Relaxed crystal structures

Pt2InGa (P-6m2), relaxed in r2SCAN:
{"group": "P-6m2", "cell": {"a": 3.926, "c": 5.588}, "sites": [["Pt", "2g", 0, 0, 0.2373], ["Ga", "1c", "1/3", "2/3", 0], ["In", "1f", "2/3", "1/3", 0.5]]}

Pt6InGa5 (P-62m), relaxed in r2SCAN:
{"group": "P-62m", "cell": {"a": 6.601, "c": 5.518}, "sites": [["Pt", "6i", 0.3537, 0, 0.254], ["In", "1a", 0, 0, 0], ["Ga", "2c", "1/3", "2/3", 0], ["Ga", "3g", 0.685, 0, 0.5]]}

Pt6Ga5Sn (P-62m), relaxed in PBEsol:
{"group": "P-62m", "cell": {"a": 6.612, "c": 5.452}, "sites": [["Pt", "6i", 0.35, 0, 0.2532], ["Sn", "1a", 0, 0, 0], ["Ga", "2c", "1/3", "2/3", 0], ["Ga", "3g", 0.6808, 0, 0.5]]}

Pt6ZnGa5 (P-62m), relaxed in PBEsol:
{"group": "P-62m", "cell": {"a": 6.478, "c": 5.478}, "sites": [["Pt", "6i", 0.338, 0, 0.2503], ["Zn", "1a", 0, 0, 0], ["Ga", "2c", "1/3", "2/3", 0], ["Ga", "3g", 0.6708, 0, 0.5]]}

Pt6TlGa5 (P-62m), relaxed in r2SCAN:
{"group": "P-62m", "cell": {"a": 6.631, "c": 5.532}, "sites": [["Pt", "6i", 0.36, 0, 0.2556], ["Tl", "1a", 0, 0, 0], ["Ga", "2c", "1/3", "2/3", 0], ["Ga", "3g", 0.6857, 0, 0.5]]}

Pt6InGa5 (Pmmn), relaxed in r2SCAN:
{"group": "Pmmn", "origin": 2, "cell": {"a": 3.821, "b": 5.501, "c": 19.855}, "sites": [["Pt", "4e", 0.25, 0.0004, 0.0969], ["Pt", "4e", 0.25, 0.5004, 0.4191], ["Pt", "4e", 0.25, 0.5006, 0.7438], ["In", "2a", 0.25, 0.25, 0.9757], ["Ga", "2a", 0.25, 0.25, 0.3095], ["Ga", "2a", 0.25, 0.25, 0.6345], ["Ga", "2b", 0.25, 0.75, 0.2043], ["Ga", "2b", 0.25, 0.75, 0.5288], ["Ga", "2b", 0.25, 0.75, 0.8542]]}

Pt6InGa5 (P6/mmm), relaxed in r2SCAN:
{"group": "P6/mmm", "cell": {"a": 5.479, "c": 8.298}, "sites": [["Pt", "3f", 0.5, 0, 0], ["Pt", "3g", 0.5, 0, 0.5], ["In", "1a", 0, 0, 0], ["Ga", "1b", 0, 0, 0.5], ["Ga", "4h", "1/3", "2/3", 0.2498]]}
